Relaxed structures from a DFT study of F on O's site in free-standing monolayer SnO

They can include metastable forms and reference structures, such as a clean host or a free molecule. Learned potentials proposed many of the starting structures, and made any amorphous part.

A slab (FO49Sn50, charge +2, net moment 1 μB), relaxed in r2SCAN+rVV10:
100
Lattice="18.7767 0 0 0 18.7767 0 0 0 18" pbc="T T F"
Sn 2.115 9.43 7.625
Sn 2.088 13.147 7.641
Sn 16.929 9.46 7.653
Sn 16.892 13.048 7.661
Sn 1.712 1.851 7.773
Sn 5.637 1.85 7.79
Sn 9.56 1.87 7.805
Sn 13.349 1.903 7.843
Sn 5.557 5.379 7.804
Sn 9.432 5.492 7.821
Sn 1.807 5.572 7.755
Sn 13.212 5.731 7.848
Sn 16.921 5.785 7.844
Sn 5.707 9.285 7.809
Sn 13.024 9.419 7.828
Sn 13.001 13.057 7.802
Sn 5.712 13.312 7.77
Sn 9.27 13.266 7.847
Sn 13.226 16.815 7.832
Sn 1.764 16.938 7.773
Sn 9.498 17.027 7.785
Sn 5.588 17.121 7.783
Sn 16.865 16.741 7.857
Sn 16.94 1.887 8.091
Sn 9.189 9.288 8.164
O 0.186 9.489 8.663
O 0.143 13.045 8.677
O 3.584 1.844 8.758
O 2.023 7.549 8.757
O 14.978 9.474 8.792
O 2.138 11.287 8.848
O 5.756 11.294 8.773
O 14.952 12.987 8.809
O 1.97 14.99 8.824
O 7.551 17.119 8.841
O 7.598 1.858 8.872
O 7.501 5.398 8.908
O 5.572 7.228 8.938
O 16.963 11.243 8.93
O 5.606 15.306 8.945
O 3.574 17.119 8.945
O 13.337 18.749 8.937
O 1.483 0.145 9.043
O 11.501 1.897 8.974
O 1.51 3.564 9.035
O 13.31 3.848 8.979
O 3.579 5.384 8.976
O 11.326 5.635 9.01
O 0.049 5.833 9.023
O 16.975 7.725 8.982
O 3.948 9.349 9.004
O 9.138 11.229 8.971
O 11.065 13.113 9.045
O 3.939 13.23 8.982
O 16.904 14.788 8.977
O 13.089 14.873 8.999
O 9.378 15.181 8.968
O 18.75 16.688 9.033
O 11.395 16.924 9.013
O 5.579 0.117 9.125
O 9.565 0.071 9.051
O 5.564 3.585 9.123
O 9.528 3.681 9.056
O 16.962 3.932 9.063
O 15.081 5.835 9.051
O 9.286 7.368 9.055
O 13.087 7.629 9.086
O 11.034 9.358 9.096
O 12.961 11.219 9.091
O 7.454 13.337 9.129
O 15.046 16.712 9.103
O 16.921 18.629 9.055
O 15.146 1.918 9.19
O 7.392 9.207 9.247
F 18.247 1.878 9.878
Sn 0.142 7.76 10.031
Sn 0.161 11.266 9.954
Sn 3.731 7.417 10.093
Sn 15.04 11.24 10.086
Sn 3.905 11.301 10.078
Sn 0.077 14.767 10.052
Sn 3.747 15.132 10.102
Sn 7.487 15.29 10.149
Sn 11.444 0.022 10.178
Sn 3.617 0.102 10.153
Sn 7.587 0.078 10.156
Sn 3.601 3.596 10.157
Sn 7.555 3.616 10.174
Sn 11.415 3.737 10.188
Sn 7.369 7.204 10.208
Sn 11.25 7.435 10.234
Sn 15.073 7.711 10.159
Sn 11.127 11.297 10.225
Sn 7.358 11.382 10.207
Sn 15.01 14.79 10.152
Sn 11.24 15.054 10.187
Sn 15.078 3.906 10.255
Sn 15.057 18.659 10.255
Sn 18.706 4.102 10.372
Sn 18.665 18.423 10.375

A slab (FO49Sn50, charge +1), relaxed in r2SCAN+rVV10:
100
Lattice="18.7767 0 0 0 18.7767 0 0 0 18" pbc="T T F"
Sn 2.221 1.959 7.646
Sn 16.544 1.953 7.646
Sn 1.998 5.577 7.755
Sn 16.768 5.584 7.755
Sn 1.867 9.239 7.825
Sn 16.916 9.249 7.825
Sn 5.609 9.43 7.829
Sn 13.165 9.447 7.828
Sn 9.385 9.575 7.843
Sn 1.802 13.092 7.842
Sn 16.988 13.09 7.841
Sn 5.837 5.635 7.86
Sn 12.945 5.647 7.858
Sn 9.394 5.669 7.926
Sn 5.417 13.189 7.87
Sn 9.38 13.218 7.878
Sn 13.353 13.188 7.87
Sn 9.385 16.73 7.928
Sn 5.551 16.906 7.918
Sn 13.223 16.89 7.916
Sn 1.759 17.042 7.862
Sn 17.021 17.034 7.861
Sn 9.395 1.738 8.035
Sn 5.882 1.78 7.961
Sn 12.898 1.771 7.958
F 18.769 2.386 8.136
O 18.767 5.493 8.827
O 16.735 3.696 8.946
O 3.92 5.58 8.926
O 14.853 5.592 8.938
O 1.817 11.127 8.942
O 16.975 11.132 8.948
O 7.33 13.215 8.922
O 11.43 13.214 8.916
O 1.75 15.092 8.89
O 17.039 15.086 8.891
O 1.708 0.378 8.983
O 17.062 0.37 8.982
O 3.955 1.867 8.977
O 14.814 1.856 8.986
O 2.024 3.697 8.953
O 5.843 3.723 9.029
O 12.939 3.724 9.013
O 1.915 7.326 9.029
O 16.857 7.339 9.025
O 5.736 7.546 8.996
O 13.043 7.565 8.992
O 9.39 7.689 8.964
O 0.005 9.176 9.035
O 3.725 9.282 9.009
O 15.054 9.302 9.003
O 7.491 9.565 8.997
O 11.279 9.576 8.993
O 5.469 11.301 9.018
O 13.301 11.312 9.031
O 7.456 16.73 9.028
O 11.316 16.718 9.023
O 3.533 17.088 9.048
O 15.246 17.071 9.045
O 9.398 3.712 9.063
O 9.38 11.459 9.122
O 0.009 13.073 9.11
O 3.545 13.141 9.147
O 15.238 13.139 9.133
O 5.368 15.077 9.082
O 13.404 15.065 9.091
O 9.392 18.539 9.133
O 7.624 5.694 9.19
O 11.166 5.702 9.192
O 0.002 17.065 9.244
O 5.677 18.675 9.209
O 13.101 18.656 9.203
O 7.615 1.735 9.31
O 11.175 1.73 9.314
O 9.38 14.906 9.25
Sn 18.769 3.703 9.92
Sn 3.722 0.092 10.241
Sn 15.052 0.077 10.24
Sn 18.774 0.15 10.239
Sn 3.905 3.763 10.153
Sn 14.865 3.763 10.152
Sn 18.774 7.319 10.151
Sn 3.829 7.436 10.166
Sn 14.947 7.454 10.166
Sn 7.561 7.659 10.211
Sn 11.22 7.668 10.21
Sn 0.008 11.117 10.187
Sn 3.642 11.191 10.207
Sn 15.139 11.2 10.207
Sn 7.415 11.383 10.186
Sn 11.35 11.388 10.186
Sn 7.389 14.947 10.249
Sn 11.376 14.942 10.248
Sn 0.005 15.008 10.208
Sn 3.541 15.075 10.217
Sn 15.241 15.067 10.215
Sn 7.601 3.764 10.328
Sn 11.19 3.765 10.325
Sn 7.545 18.567 10.354
Sn 11.236 18.558 10.353

A slab (FO49Sn50, net moment 1 μB), relaxed in r2SCAN+rVV10:
100
Lattice="18.7767 0 0 0 18.7767 0 0 0 18" pbc="T T F"
Sn 2.195 1.917 7.595
Sn 16.583 1.918 7.595
F 0.001 2.031 7.595
Sn 1.874 5.496 7.789
Sn 16.903 5.495 7.789
Sn 1.836 9.298 7.832
Sn 16.939 9.297 7.832
Sn 1.806 13.162 7.83
Sn 16.969 13.162 7.83
Sn 1.805 17.068 7.802
Sn 16.972 17.069 7.802
Sn 5.723 5.603 7.932
Sn 13.053 5.6 7.933
Sn 5.528 9.386 7.859
Sn 13.249 9.384 7.859
Sn 9.389 9.477 7.886
Sn 9.389 13.142 7.898
Sn 5.467 13.173 7.866
Sn 13.31 13.174 7.865
Sn 5.626 16.923 7.937
Sn 13.15 16.926 7.937
Sn 5.871 1.849 8.04
Sn 12.905 1.85 8.041
Sn 9.388 5.708 7.989
Sn 9.388 16.777 7.986
Sn 9.387 1.824 8.116
O 1.802 0.295 8.937
O 16.976 0.296 8.937
O 0.001 5.482 8.927
O 1.812 11.217 8.944
O 16.962 11.216 8.942
O 1.802 15.129 8.894
O 16.973 15.13 8.894
O 3.968 1.883 9.045
O 14.809 1.884 9.044
O 1.875 3.556 8.96
O 16.903 3.556 8.961
O 3.764 5.508 8.983
O 15.013 5.506 8.983
O 1.868 7.366 8.96
O 16.908 7.364 8.96
O -0.001 9.268 9.043
O 7.425 9.478 8.982
O 11.353 9.476 8.982
O 5.468 11.282 9.016
O 13.309 11.281 9.014
O 7.379 13.138 8.956
O 11.4 13.138 8.956
O 0 17.08 9.036
O 3.636 17.052 9.006
O 15.14 17.054 9.006
O 9.387 3.803 9.146
O 5.596 7.501 9.052
O 13.18 7.498 9.052
O 9.388 7.686 9.117
O 3.664 9.322 9.066
O 15.112 9.32 9.067
O 9.39 11.327 9.127
O -0.001 13.165 9.076
O 3.597 13.176 9.092
O 15.178 13.177 9.093
O 5.475 15.054 9.075
O 13.302 15.056 9.074
O 7.51 16.756 9.125
O 11.267 16.757 9.126
O 5.791 3.778 9.168
O 12.985 3.777 9.171
O 7.573 5.739 9.195
O 11.202 5.737 9.195
O 9.389 14.872 9.209
O 9.387 18.622 9.179
O 5.723 18.706 9.209
O 13.053 18.708 9.211
O 7.611 1.824 9.4
O 11.163 1.824 9.399
Sn 3.709 0.067 10.221
Sn 15.068 0.068 10.222
Sn 0.001 0.258 10.199
Sn 0.001 3.587 10.169
Sn 3.772 3.716 10.211
Sn 15.006 3.715 10.212
Sn 0 7.335 10.154
Sn 3.698 7.422 10.184
Sn 15.078 7.42 10.184
Sn -0.001 11.214 10.174
Sn 3.628 11.246 10.202
Sn 15.148 11.245 10.201
Sn 7.401 11.306 10.183
Sn 11.377 11.305 10.183
Sn -0.001 15.147 10.152
Sn 3.596 15.101 10.184
Sn 15.18 15.103 10.185
Sn 7.481 7.643 10.255
Sn 11.296 7.642 10.255
Sn 7.422 14.914 10.261
Sn 11.356 14.915 10.261
Sn 7.575 3.836 10.403
Sn 11.199 3.835 10.404
Sn 7.546 18.619 10.405
Sn 11.229 18.62 10.405

A slab (FO49Sn50, net moment 1 μB), relaxed in r2SCAN+rVV10:
100
Lattice="18.7767 0 0 0 18.7767 0 0 0 18" pbc="T T F"
Sn 2.075 9.439 7.607
Sn 16.856 9.47 7.612
Sn 2.061 13.128 7.608
Sn 16.836 13.06 7.611
Sn 5.734 9.296 7.743
Sn 5.75 13.269 7.744
Sn 1.597 1.87 7.786
Sn 9.477 1.888 7.825
Sn 13.357 1.901 7.832
Sn 17.042 1.889 7.829
Sn 5.545 5.439 7.815
Sn 9.409 5.499 7.796
Sn 1.811 5.578 7.778
Sn 13.242 5.626 7.811
Sn 16.952 5.698 7.792
Sn 9.315 9.273 7.816
Sn 12.999 9.369 7.754
Sn 12.998 13.14 7.752
Sn 9.335 13.257 7.816
Sn 16.919 16.846 7.788
Sn 13.241 16.928 7.809
Sn 1.793 16.951 7.777
Sn 9.444 17.047 7.798
Sn 5.568 17.092 7.816
Sn 5.513 1.868 7.85
O 0.107 9.51 8.613
O 0.081 13.042 8.608
O 1.979 7.597 8.777
O 14.929 9.464 8.782
O 2.081 11.29 8.83
O 5.788 11.286 8.766
O 14.915 13.047 8.795
O 1.954 14.948 8.804
O 3.558 1.863 8.94
O 7.514 1.875 8.906
O 7.473 5.445 8.9
O 11.339 5.563 8.926
O 5.591 7.32 8.911
O 16.917 7.71 8.867
O 3.923 9.389 8.914
O 12.952 11.248 8.921
O 9.289 11.263 8.864
O 16.882 11.263 8.887
O 3.927 13.187 8.896
O 16.877 14.83 8.854
O 13.14 15.014 8.942
O 5.617 15.233 8.936
O 7.512 17.094 8.892
O 13.321 0.01 8.994
O 11.438 1.901 8.95
O 13.321 3.791 9.014
O 17.078 3.799 9.009
O 3.593 5.479 8.996
O 15.154 5.71 9.009
O 0.011 5.858 8.972
O 9.347 7.334 8.98
O 13.142 7.513 8.972
O 11.136 9.304 9.011
O 11.151 13.207 9.022
O 9.386 15.202 8.971
O 18.753 16.677 8.958
O 15.128 16.842 9.023
O 3.593 17.047 8.974
O 11.364 16.989 8.952
O 17.057 18.749 9.006
O 1.546 0.082 9.059
O 5.535 0.085 9.134
O 9.488 0.086 9.064
O 15.179 1.898 9.11
O 1.557 3.656 9.058
O 5.522 3.651 9.121
O 9.463 3.69 9.066
O 7.488 9.245 9.06
O 7.513 13.305 9.06
Sn 0.095 11.277 9.899
Sn 0.07 7.765 9.973
Sn 3.91 11.29 10.025
Sn 14.953 11.255 10.02
Sn 0.035 14.78 9.972
Sn 7.463 7.321 10.13
Sn 11.248 7.416 10.142
Sn 3.741 7.484 10.066
Sn 15.062 7.638 10.076
Sn 7.496 11.274 10.102
Sn 11.141 11.255 10.121
Sn 15.04 14.895 10.071
Sn 3.743 15.068 10.069
Sn 11.27 15.113 10.141
Sn 7.499 15.223 10.133
Sn 3.573 0.079 10.193
Sn 7.524 0.087 10.169
Sn 11.405 0.057 10.16
Sn 3.571 3.655 10.194
Sn 7.504 3.669 10.169
Sn 11.39 3.734 10.159
Sn 15.165 3.795 10.204
Sn 15.153 18.769 10.202
F 18.506 1.877 10.342
Sn 18.717 4.072 10.393
Sn 18.698 18.459 10.387

A slab (FO49Sn50, net moment 1 μB), relaxed in HSE06:
100
Lattice="18.8887 0 0 0 18.8887 0 0 0 18" pbc="T T F"
Sn 2.203 1.957 7.645
Sn 16.69 1.958 7.646
F 0.002 2.106 7.589
Sn 1.91 5.532 7.84
Sn 16.985 5.532 7.84
Sn 1.85 9.323 7.89
Sn 17.043 9.321 7.89
Sn 5.565 9.46 7.912
Sn 13.327 9.457 7.912
Sn 9.446 9.579 7.935
Sn 1.801 13.232 7.885
Sn 17.092 13.232 7.884
Sn 5.469 13.255 7.922
Sn 13.425 13.254 7.921
Sn 1.804 17.19 7.854
Sn 17.087 17.191 7.854
Sn 5.794 5.649 7.973
Sn 13.098 5.649 7.974
Sn 9.446 5.754 8.029
Sn 9.447 13.229 7.952
Sn 9.447 16.844 8.02
Sn 5.641 17.011 7.979
Sn 13.252 17.013 7.979
Sn 5.917 1.847 8.069
Sn 9.446 1.807 8.138
Sn 12.976 1.849 8.071
O 0.003 5.511 8.935
O 1.793 15.231 8.918
O 17.098 15.231 8.917
O 1.808 0.335 8.978
O 17.084 0.336 8.978
O 1.92 3.605 9.015
O 16.974 3.606 9.016
O 3.842 5.546 9.012
O 15.051 5.546 9.012
O 1.901 7.381 9.026
O 16.993 7.38 9.028
O 7.471 9.578 9.023
O 11.422 9.577 9.022
O 1.81 11.255 8.976
O 17.082 11.254 8.975
O 7.398 13.23 8.983
O 11.497 13.229 8.983
O 3.633 17.172 9.045
O 15.259 17.173 9.046
O 4.02 1.901 9.077
O 14.873 1.903 9.079
O 9.445 3.808 9.142
O 5.664 7.563 9.084
O 13.228 7.562 9.086
O 9.446 7.772 9.131
O 0.002 9.277 9.088
O 3.69 9.364 9.108
O 15.203 9.361 9.107
O 5.475 11.362 9.068
O 13.419 11.36 9.067
O 0.001 13.231 9.136
O 3.58 13.252 9.146
O 15.313 13.251 9.146
O 5.465 15.146 9.118
O 13.428 15.146 9.116
O 7.546 16.824 9.137
O 11.349 16.825 9.138
O 0.001 17.213 9.094
O 5.871 3.795 9.174
O 13.021 3.796 9.178
O 7.648 5.786 9.248
O 11.242 5.785 9.248
O 9.447 11.434 9.185
O 9.447 18.691 9.192
O 5.761 18.8 9.236
O 13.132 18.803 9.236
O 9.448 14.945 9.269
O 7.672 1.803 9.414
O 11.22 1.805 9.415
Sn 3.74 0.08 10.244
Sn 15.152 0.081 10.245
Sn 0.002 0.292 10.232
Sn 0.003 3.634 10.198
Sn 3.84 3.746 10.23
Sn 15.054 3.747 10.231
Sn 0.003 7.348 10.192
Sn 3.753 7.46 10.215
Sn 15.14 7.459 10.216
Sn 0.001 11.255 10.205
Sn 3.63 11.304 10.236
Sn 15.263 11.302 10.235
Sn 7.435 11.399 10.217
Sn 11.459 11.398 10.217
Sn 0.001 15.249 10.18
Sn 3.588 15.197 10.214
Sn 15.304 15.196 10.213
Sn 7.544 7.71 10.278
Sn 11.347 7.71 10.279
Sn 7.456 15.002 10.286
Sn 11.439 15.001 10.286
Sn 7.644 3.841 10.409
Sn 11.247 3.842 10.41
Sn 7.597 18.708 10.411
Sn 11.296 18.709 10.411

A slab (FO49Sn50, charge -1), relaxed in r2SCAN+rVV10:
100
Lattice="18.7767 0 0 0 18.7767 0 0 0 18" pbc="T T F"
F 0.001 2.126 7.443
Sn 2.161 1.984 7.61
Sn 16.617 1.984 7.609
Sn 1.953 5.565 7.714
Sn 16.828 5.566 7.713
Sn 1.917 9.26 7.799
Sn 16.865 9.26 7.798
Sn 1.842 13.081 7.8
Sn 16.938 13.079 7.799
Sn 1.788 17.092 7.807
Sn 16.989 17.091 7.806
Sn 5.669 9.395 7.887
Sn 13.109 9.395 7.885
Sn 9.388 9.478 7.949
Sn 5.498 13.218 7.899
Sn 13.281 13.216 7.897
Sn 5.797 5.517 8.043
Sn 12.981 5.519 8.041
Sn 9.389 13.296 7.967
Sn 5.51 16.993 8.041
Sn 13.269 16.992 8.04
Sn 9.389 5.588 8.121
Sn 9.39 16.846 8.111
Sn 5.821 1.826 8.182
Sn 12.958 1.828 8.182
Sn 9.39 1.725 8.287
O 0.002 5.854 8.465
O 1.852 15.032 8.822
O 16.926 15.031 8.821
O 1.708 0.362 8.931
O 17.069 0.362 8.93
O 1.81 3.678 8.932
O 16.969 3.679 8.93
O 0.003 9.211 8.891
O 0 16.907 8.901
O 2.032 7.396 8.972
O 16.75 7.397 8.971
O 3.814 9.345 9.021
O 14.966 9.345 9.017
O 1.859 11.132 8.954
O 16.923 11.131 8.954
O 5.598 11.318 9.027
O 13.18 11.316 9.027
O 0.002 13.065 8.99
O 7.395 13.272 9.022
O 11.383 13.27 9.02
O 3.877 1.934 9.112
O 14.901 1.935 9.112
O 3.871 5.511 9.058
O 14.908 5.513 9.055
O 5.726 7.492 9.056
O 13.052 7.493 9.055
O 9.388 7.614 9.128
O 7.519 9.498 9.112
O 11.257 9.498 9.11
O 9.388 11.44 9.103
O 3.633 13.099 9.08
O 15.146 13.096 9.078
O 5.397 15.093 9.119
O 13.383 15.09 9.117
O 3.52 17.076 9.142
O 15.258 17.074 9.142
O 7.418 16.816 9.16
O 11.363 16.814 9.16
O 5.802 3.708 9.333
O 9.39 3.684 9.301
O 12.977 3.711 9.332
O 7.609 5.642 9.365
O 11.169 5.644 9.363
O 9.39 15.013 9.352
O 9.391 18.554 9.43
O 5.598 18.73 9.375
O 13.181 18.73 9.373
O 7.594 1.734 9.533
O 11.187 1.735 9.534
Sn 0.002 7.282 10.035
Sn 0.002 11.117 10.111
Sn 0 15.094 10.055
Sn 3.799 7.445 10.19
Sn 14.981 7.446 10.187
Sn 3.696 11.211 10.187
Sn 15.084 11.209 10.186
Sn 7.451 11.384 10.225
Sn 11.327 11.382 10.224
Sn 3.522 15.056 10.202
Sn 15.257 15.054 10.201
Sn 3.536 0.118 10.303
Sn 15.242 0.118 10.302
Sn 0 0.489 10.337
Sn 0.001 3.589 10.263
Sn 3.683 3.752 10.271
Sn 15.097 3.755 10.269
Sn 7.527 7.613 10.327
Sn 11.25 7.614 10.326
Sn 7.366 15.002 10.329
Sn 11.413 15 10.329
Sn 7.464 18.582 10.545
Sn 11.317 18.582 10.545
Sn 7.573 3.748 10.557
Sn 11.206 3.749 10.556

A slab (FO49Sn50, charge -1), relaxed in r2SCAN+rVV10:
100
Lattice="18.7767 0 0 0 18.7767 0 0 0 18" pbc="T T F"
Sn 16.896 9.448 7.445
Sn 16.895 13.085 7.445
Sn 2.068 9.35 7.459
Sn 2.068 13.183 7.459
Sn 1.41 1.877 7.662
Sn 17.086 1.877 7.728
Sn 1.767 5.423 7.699
Sn 16.911 5.554 7.725
Sn 5.664 9.249 7.674
Sn 13.04 9.393 7.672
Sn 13.04 13.138 7.673
Sn 5.664 13.283 7.674
Sn 16.91 16.977 7.726
Sn 1.767 17.108 7.699
Sn 5.597 5.41 7.801
Sn 9.439 5.566 7.813
Sn 13.21 5.66 7.807
Sn 9.284 9.324 7.778
Sn 9.284 13.207 7.778
Sn 13.21 16.873 7.807
Sn 9.44 16.966 7.813
Sn 5.598 17.122 7.8
Sn 5.552 1.877 7.945
Sn 9.525 1.878 7.888
Sn 13.368 1.878 7.96
O 0.131 9.475 8.465
O 0.13 13.058 8.465
O 1.925 7.491 8.63
O 15.003 9.478 8.644
O 2.092 11.267 8.589
O 15.002 13.054 8.645
O 1.924 15.041 8.631
O 16.941 7.674 8.665
O 5.655 11.266 8.66
O 16.953 11.266 8.699
O 16.94 14.858 8.666
O 3.845 9.305 8.835
O 3.845 13.228 8.835
O 3.581 5.414 8.866
O 7.552 5.512 8.925
O 15.15 5.731 8.936
O 18.729 5.759 8.886
O 5.568 7.286 8.887
O 13.165 7.582 8.939
O 11.167 9.385 8.898
O 9.234 11.265 8.897
O 13.037 11.265 8.857
O 11.166 13.146 8.898
O 13.164 14.949 8.939
O 5.569 15.247 8.887
O 15.148 16.801 8.937
O 18.728 16.773 8.887
O 7.554 17.021 8.925
O 3.581 17.118 8.865
O 9.513 0.028 9.049
O 7.574 1.878 9.009
O 9.512 3.729 9.05
O 13.258 3.9 9.033
O 11.307 5.676 8.974
O 9.343 7.467 8.973
O 7.399 9.275 8.98
O 7.4 13.257 8.98
O 9.344 15.065 8.972
O 11.307 16.857 8.975
O 13.258 18.633 9.033
O 16.995 0.071 9.064
O 1.527 0.164 9.065
O 3.751 1.877 9.115
O 11.44 1.878 9.101
O 1.527 3.591 9.064
O 16.996 3.684 9.063
O 5.615 0.019 9.174
O 5.615 3.736 9.174
O 14.822 1.878 9.507
Sn 0.138 11.266 9.717
Sn 0.047 7.702 9.817
Sn 0.046 14.83 9.818
Sn 3.814 11.267 9.895
Sn 15.056 11.266 9.879
Sn 3.664 7.401 9.962
Sn 15.136 7.659 9.956
Sn 7.376 11.266 10.036
Sn 15.134 14.873 9.956
Sn 3.665 15.131 9.962
Sn 7.444 7.377 10.105
Sn 11.264 7.531 10.113
Sn 11.187 11.265 10.051
Sn 11.264 15.001 10.113
Sn 7.445 15.155 10.104
Sn 7.565 0.038 10.201
Sn 3.567 0.081 10.198
Sn 3.566 3.674 10.198
Sn 7.564 3.718 10.201
Sn 11.39 3.788 10.2
Sn 11.39 18.745 10.2
Sn 15.101 3.823 10.277
Sn 15.1 18.71 10.277
Sn 18.683 4.037 10.387
Sn 18.682 18.494 10.388
F 18.548 1.878 10.555

A slab (FO49Sn50, charge -2, net moment 1 μB), relaxed in HSE06:
100
Lattice="18.8887 0 0 0 18.8887 0 0 0 18" pbc="T T F"
F 0.049 2.286 7.417
Sn 2.218 2.017 7.538
Sn 16.767 1.989 7.512
Sn 16.913 5.656 7.543
Sn 1.937 5.591 7.614
Sn 17.029 9.23 7.728
Sn 13.153 9.543 7.742
Sn 5.851 5.647 7.843
Sn 12.974 5.64 7.797
Sn 1.935 9.252 7.78
Sn 9.441 9.669 7.839
Sn 1.814 13.151 7.784
Sn 17.077 13.16 7.754
Sn 13.464 13.303 7.85
Sn 1.782 17.244 7.81
Sn 17.157 17.27 7.814
Sn 5.877 1.713 7.891
Sn 9.422 5.676 7.904
Sn 5.664 9.508 7.887
Sn 5.465 13.266 7.898
Sn 9.434 13.379 7.904
Sn 9.473 16.827 7.946
Sn 13.404 17.046 7.948
Sn 9.456 1.678 8.036
Sn 13.031 1.75 7.956
Sn 5.496 17.03 7.972
O 18.883 5.892 8.299
O 6.251 3.678 8.546
O 16.685 3.816 8.568
O 17.06 15.163 8.721
O 2.011 3.754 8.796
O 12.985 7.665 8.824
O 15.052 9.375 8.803
O 17.08 11.104 8.841
O 1.822 15.098 8.8
O 1.748 0.43 8.872
O 14.92 1.847 8.931
O 14.789 5.709 8.872
O 2.119 7.308 8.912
O 16.846 7.404 8.948
O 9.478 7.732 8.869
O 0.059 9.159 8.895
O 1.801 11.196 8.881
O 11.526 13.374 8.881
O 0.027 17.046 8.946
O 17.252 0.497 8.998
O 4.048 1.943 9.003
O 9.429 3.687 9.027
O 13 3.709 8.95
O 3.751 9.417 8.982
O 7.634 9.661 9.029
O 11.286 9.706 8.991
O 13.329 11.41 8.966
O 18.85 13.139 8.976
O 7.38 13.354 8.954
O 7.49 16.831 8.978
O 11.451 16.786 8.982
O 4.178 5.52 9.136
O 11.203 5.693 9.15
O 5.787 7.719 9.07
O 5.584 11.374 9.072
O 9.451 11.633 9.098
O 15.349 13.146 9.064
O 3.602 13.153 9.063
O 5.365 15.171 9.085
O 13.586 15.172 9.058
O 3.475 17.174 9.119
O 15.418 17.248 9.088
O 9.503 18.582 9.146
O 7.653 1.589 9.244
O 7.663 5.792 9.156
O 13.195 18.768 9.217
O 11.232 1.711 9.298
O 9.45 15.039 9.296
O 5.636 18.694 9.314
Sn 0.01 7.211 9.949
Sn 15.089 3.824 9.959
Sn 14.971 7.515 10.011
Sn 18.879 11.129 10.049
Sn 18.884 15.183 10.013
Sn 11.272 7.703 10.111
Sn 15.231 11.203 10.066
Sn 11.428 11.515 10.132
Sn 15.427 15.169 10.131
Sn 3.643 0.161 10.221
Sn 15.333 0.185 10.21
Sn 7.573 3.729 10.154
Sn 3.875 7.428 10.155
Sn 7.639 7.71 10.179
Sn 3.64 11.254 10.155
Sn 7.503 11.488 10.185
Sn 7.412 15.09 10.231
Sn 11.501 15.066 10.213
Sn 3.497 15.155 10.162
Sn 3.75 3.738 10.286
Sn 11.27 3.751 10.252
Sn 7.56 18.635 10.329
Sn 11.357 18.663 10.324
Sn 0.104 0.59 10.353
Sn 0.677 3.575 10.583

A slab (FO49Sn50, charge +1), relaxed in HSE06:
100
Lattice="18.8887 0 0 0 18.8887 0 0 0 18" pbc="T T F"
Sn 2.25 1.984 7.659
Sn 16.639 1.984 7.659
Sn 2.036 5.62 7.76
Sn 16.853 5.62 7.76
Sn 1.881 9.288 7.822
Sn 17.008 9.288 7.822
Sn 5.654 9.508 7.836
Sn 13.234 9.508 7.836
Sn 1.801 13.165 7.84
Sn 17.088 13.165 7.839
Sn 5.889 5.686 7.865
Sn 9.444 5.71 7.935
Sn 12.999 5.686 7.865
Sn 9.444 9.655 7.855
Sn 5.443 13.272 7.88
Sn 9.444 13.309 7.893
Sn 13.446 13.272 7.879
Sn 9.445 16.82 7.938
Sn 5.581 16.997 7.929
Sn 13.308 16.997 7.929
Sn 1.767 17.151 7.865
Sn 17.122 17.151 7.865
Sn 9.444 1.737 8.04
Sn 5.919 1.783 7.965
Sn 12.97 1.784 7.965
F 0 2.481 8.085
O 0 5.533 8.805
O 3.978 5.632 8.929
O 14.911 5.632 8.928
O 1.814 11.181 8.927
O 17.075 11.181 8.927
O 7.368 13.307 8.917
O 11.521 13.307 8.917
O 1.746 15.186 8.871
O 17.142 15.186 8.871
O 1.712 0.411 8.985
O 17.177 0.411 8.985
O 3.996 1.877 8.984
O 14.893 1.878 8.984
O 2.072 3.741 8.951
O 5.895 3.745 9.007
O 12.994 3.745 9.007
O 16.817 3.741 8.951
O 1.943 7.368 9.029
O 16.946 7.368 9.029
O 5.792 7.618 8.988
O 13.096 7.618 8.987
O 9.444 7.753 8.953
O 0 9.21 9.012
O 3.752 9.345 8.992
O 15.137 9.345 8.991
O 7.546 9.655 9
O 11.342 9.655 8.999
O 5.496 11.384 9.027
O 13.392 11.383 9.026
O 7.497 16.811 9.021
O 11.392 16.81 9.021
O 3.534 17.199 9.048
O 15.355 17.199 9.048
O 9.444 3.726 9.054
O 9.444 11.558 9.132
O 0 13.146 9.099
O 3.543 13.216 9.136
O 15.346 13.215 9.136
O 5.375 15.166 9.085
O 13.514 15.166 9.085
O 9.445 18.631 9.129
O 7.676 5.739 9.198
O 11.213 5.739 9.197
O 0 17.184 9.235
O 5.71 18.769 9.209
O 13.179 18.769 9.209
O 7.658 1.728 9.305
O 11.231 1.729 9.305
O 9.445 14.992 9.264
Sn 0 3.747 9.886
Sn 3.954 3.796 10.139
Sn 14.935 3.797 10.138
Sn 0 7.36 10.129
Sn 15.021 7.498 10.15
Sn 3.751 0.091 10.233
Sn 15.138 0.091 10.233
Sn 0 0.155 10.23
Sn 3.867 7.498 10.15
Sn 7.613 7.722 10.199
Sn 11.275 7.722 10.199
Sn 0 11.171 10.159
Sn 3.652 11.26 10.188
Sn 15.237 11.26 10.187
Sn 7.462 11.471 10.179
Sn 11.427 11.471 10.179
Sn 7.436 15.036 10.241
Sn 11.453 15.036 10.241
Sn 0 15.102 10.18
Sn 3.542 15.16 10.2
Sn 15.347 15.159 10.2
Sn 7.647 3.783 10.309
Sn 11.242 3.783 10.309
Sn 7.588 18.667 10.341
Sn 11.301 18.668 10.341
